Relaxed surfaces of Mg3Te2Se (Cmc21)

Miller indices refer to the conventional cell with roughly a = 13.3 Å, b = 7.7 Å, c = 7.2 Å. A slab's termination, or an adsorbate's site, needn't be the most stable one. Unless it was free, the lattice is the bulk crystal's, which may come from another functional.

A (100) slab (12 Mg, 4 Se and 8 Te atoms), relaxed in r2SCAN+rVV10:
24
Lattice="7.203 0 0 0 7.6763 0 0 0 25.3554" pbc="T T F"
Te 2.739 1.439 6.932
Te 6.341 6.237 6.932
Mg 0.187 0.943 7.723
Mg 3.788 6.733 7.723
Mg 3.661 2.693 9.21
Mg 0.059 4.983 9.21
Se 6.273 2.577 9.355
Se 2.672 5.099 9.355
Te 2.646 1.307 11.454
Mg 7.046 1.376 11.511
Mg 3.445 6.3 11.511
Te 6.247 6.369 11.454
Mg 3.445 2.462 13.845
Mg 7.046 5.214 13.845
Te 6.247 2.531 13.901
Te 2.646 5.145 13.901
Se 2.672 1.261 16.001
Se 6.273 6.415 16.001
Mg 0.059 1.145 16.146
Mg 3.661 6.531 16.146
Mg 3.788 2.895 17.633
Mg 0.187 4.781 17.633
Te 6.341 2.399 18.423
Te 2.739 5.277 18.423

A (110) slab (12 Mg, 4 Se and 8 Te atoms), relaxed in r2SCAN+rVV10 with the first 8 atoms held:
24
Lattice="7.203 0 0 0 7.6968 0 0 0 25.5334" pbc="T T F"
Mg 3.739 1.389 11.594
Se 6.322 1.34 11.679
Te 2.716 6.501 11.712
Mg 7.131 6.591 11.72
Mg 7.131 2.534 13.814
Te 2.716 2.586 13.888
Te 6.318 5.193 13.985
Mg 3.529 5.245 14.06
Te 2.808 6.249 7.028
Te 6.386 1.496 7.132
Mg 0.234 6.764 7.67
Mg 3.823 0.942 7.836
Mg 3.479 5.027 9.416
Mg 0.103 2.482 9.548
Se 2.722 2.532 9.52
Te 6.296 5.101 9.536
Mg 3.492 1.21 16.239
Te 6.311 1.276 16.156
Se 2.731 6.411 16.218
Mg 0.121 6.378 16.331
Mg 4.006 4.819 17.776
Mg 0.262 3.075 17.899
Se 6.384 5.258 18.395
Te 2.818 2.51 18.586

A (310) slab (18 Mg, 6 Se and 12 Te atoms), relaxed in r2SCAN+rVV10:
36
Lattice="7.203 0 0 0 13.3075 0 0 0 23.5852" pbc="T T F"
Te 2.796 0.058 7.041
Te 2.833 8.899 6.959
Se 2.741 4.408 7.208
Mg 0.31 8.876 7.779
Mg 0.306 0.16 7.986
Mg 0.436 4.313 8.041
Mg 3.398 6.574 8.343
Mg 3.615 2.333 8.376
Mg 3.389 11.112 8.537
Te 6.226 6.604 8.609
Se 6.251 2.269 8.66
Te 6.242 11.127 8.697
Te 2.59 2.228 11.025
Te 2.609 6.761 11.066
Se 2.633 11.076 11.069
Mg 6.988 2.232 11.155
Mg 7.023 6.82 11.3
Mg 0.052 10.982 11.314
Mg 3.653 9.039 12.271
Mg 3.422 13.201 12.285
Mg 3.387 4.481 12.43
Se 6.234 8.945 12.516
Te 6.211 13.26 12.519
Te 6.192 4.485 12.56
Se 2.65 4.444 14.925
Te 2.641 8.894 14.888
Te 2.625 0.109 14.976
Mg 6.991 8.909 15.048
Mg 6.999 0.139 15.242
Mg 0.013 4.38 15.209
Mg 4.038 2.401 15.544
Mg 3.908 6.553 15.599
Mg 3.912 11.144 15.807
Se 6.343 2.306 16.377
Te 6.397 6.655 16.544
Te 6.435 11.122 16.626

A (010) slab (18 Mg, 6 Se and 12 Te atoms), relaxed in r2SCAN+rVV10:
36
Lattice="7.203 0 0 0 13.3431 0 0 0 23.5639" pbc="T T F"
Te 6.399 4.494 7.048
Te 6.399 8.849 7.048
Se 6.368 0 7.128
Mg 4.029 0 7.828
Mg 3.899 4.571 7.968
Mg 3.899 8.773 7.968
Mg 6.997 2.133 8.348
Mg 6.997 11.21 8.348
Te 2.621 2.216 8.6
Mg 0.008 6.672 8.559
Te 2.621 11.127 8.6
Se 2.673 6.672 8.727
Se 6.223 6.672 11.012
Te 6.214 2.2 11.076
Mg 3.629 6.672 11.146
Te 6.214 11.143 11.076
Mg 3.426 2.1 11.295
Mg 3.426 11.243 11.295
Mg 7.028 4.572 12.269
Mg 7.028 8.772 12.269
Mg 0.028 0 12.418
Te 2.613 4.472 12.488
Te 2.613 8.871 12.488
Se 2.622 0 12.552
Se 6.274 0 14.837
Mg 3.609 0 15.005
Te 6.222 4.455 14.964
Te 6.222 8.888 14.964
Mg 3.396 4.538 15.216
Mg 3.396 8.805 15.216
Mg 0.297 2.101 15.595
Mg 0.297 11.242 15.595
Mg 0.427 6.672 15.736
Se 2.767 6.672 16.436
Te 2.797 2.178 16.516
Te 2.797 11.165 16.516
